Relaxed point defects in Pd9GaSn2 (I4mm)

Each is one defect in a periodic cell, named by the atoms that it adds and removes. Nearby atoms may have rearranged, and its site needn't be the most stable one. Unless it was free, the lattice is the bulk crystal's, which may come from another functional.

One interstitial O atom (Ga9OPd81Sn18), relaxed in r2SCAN with the lattice free:
109
Lattice="-12.0873 0 0 6.0436 6.0436 11.5838 0 24.1745 23.1676" pbc="T T T"
Sn -10.072 2.011 3.794
Sn -2.014 2.011 3.794
Pd -8.109 3.974 3.866
Pd -3.977 3.974 3.866
Pd -6.043 4.016 5.815
Pd -1.999 4.036 5.833
Pd 2 4.036 5.833
Pd -8.067 6.04 5.815
Pd -4.019 6.04 5.815
Pd 0 6.04 5.806
Sn -6.043 6.04 7.746
Pd 0 4.104 7.823
Sn -2.009 6.04 7.809
Sn 2.01 6.04 7.809
Pd 0 7.977 7.823
Pd -8.062 8.06 7.801
Pd -4.024 8.06 7.801
Pd 0 9.991 9.601
Pd -4.046 6.04 9.716
Pd 4.047 6.04 9.716
Pd -6.043 8.037 9.716
Pd -2.026 8.059 9.772
Pd 2.027 8.059 9.772
Pd -8.062 10.057 9.772
Pd -4.025 10.057 9.772
Pd 0 6.04 9.861
Pd -6.043 6.04 11.557
Pd -2.092 6.04 11.562
Pd 2.093 6.04 11.562
Ga -8.053 8.05 11.577
Ga -4.033 8.05 11.577
Ga 0.001 8.13 11.584
Pd -6.043 9.991 11.562
Pd -1.949 10.135 11.584
Pd 1.95 10.135 11.584
Ga -8.132 12.084 11.584
Ga -3.954 12.084 11.584
Ga 0.001 12.084 12.148
Pd -6.043 12.084 13.319
Pd -6.043 8.035 13.437
Pd -2.024 8.055 13.375
Pd 2.025 8.055 13.375
Pd -8.058 10.059 13.375
Pd -4.028 10.059 13.375
Pd 0.001 10.009 13.559
Pd -10.012 12.084 13.559
Pd -2.074 12.084 13.559
Pd -6.043 10.082 15.385
Sn -8.009 12.084 15.398
Sn -4.077 12.084 15.398
Pd -6.043 14.086 15.385
Pd -10.021 14.15 15.45
Pd -2.066 14.15 15.45
Sn 0.001 12.084 15.458
Pd -4.043 14.088 17.417
Pd 0.001 14.108 17.399
Pd 4.044 14.088 17.417
Pd -6.043 16.082 17.396
Pd -2.004 16.128 17.417
Pd 2.005 16.128 17.417
Pd -8.089 18.128 17.396
Pd -3.997 18.128 17.396
Pd 0.001 18.128 17.39
Sn -4.002 16.087 19.322
Sn 4.003 16.087 19.322
Pd -6.043 18.128 19.282
Sn 0.001 16.118 19.393
Pd -1.936 18.128 19.407
Pd 1.937 18.128 19.407
Sn 0.001 20.137 19.393
Pd -3.95 18.128 21.185
Pd 3.951 18.128 21.185
Pd -6.043 20.221 21.185
Pd 0.001 22.174 21.3
Pd 0.001 18.128 21.445
Pd -2.018 20.154 21.356
Pd 2.019 20.154 21.356
Pd -8.07 22.153 21.356
Pd -4.016 22.153 21.356
O -6.043 18.128 21.902
Pd 0.001 20.22 23.146
Pd -4.094 20.077 23.168
Pd 4.095 20.077 23.168
Ga -6.043 22.082 23.167
Ga -10.077 22.161 23.161
Ga -2.009 22.161 23.161
Pd -6.043 24.171 24.902
Pd -2.014 20.152 24.959
Pd 2.015 20.152 24.959
Pd -8.068 22.157 24.959
Pd -4.019 22.157 24.959
Pd 0.001 22.176 25.02
Pd -10.092 24.171 25.02
Pd -1.994 24.171 25.02
Pd -6.043 20.202 25.142
Sn -6.043 22.205 26.982
Sn -2.014 22.157 26.962
Sn 2.015 22.157 26.962
Pd -8.045 24.171 26.969
Pd -4.041 24.171 26.969
Pd 0.001 24.171 27.032
Sn -6.043 26.137 26.982
Pd -4.039 26.171 29.001
Pd 0.001 26.217 28.98
Pd 4.04 26.171 29.001
Sn -2.04 26.212 30.905
Sn 2.041 26.212 30.905
Pd -4.024 28.196 30.968
Pd 4.025 28.196 30.968
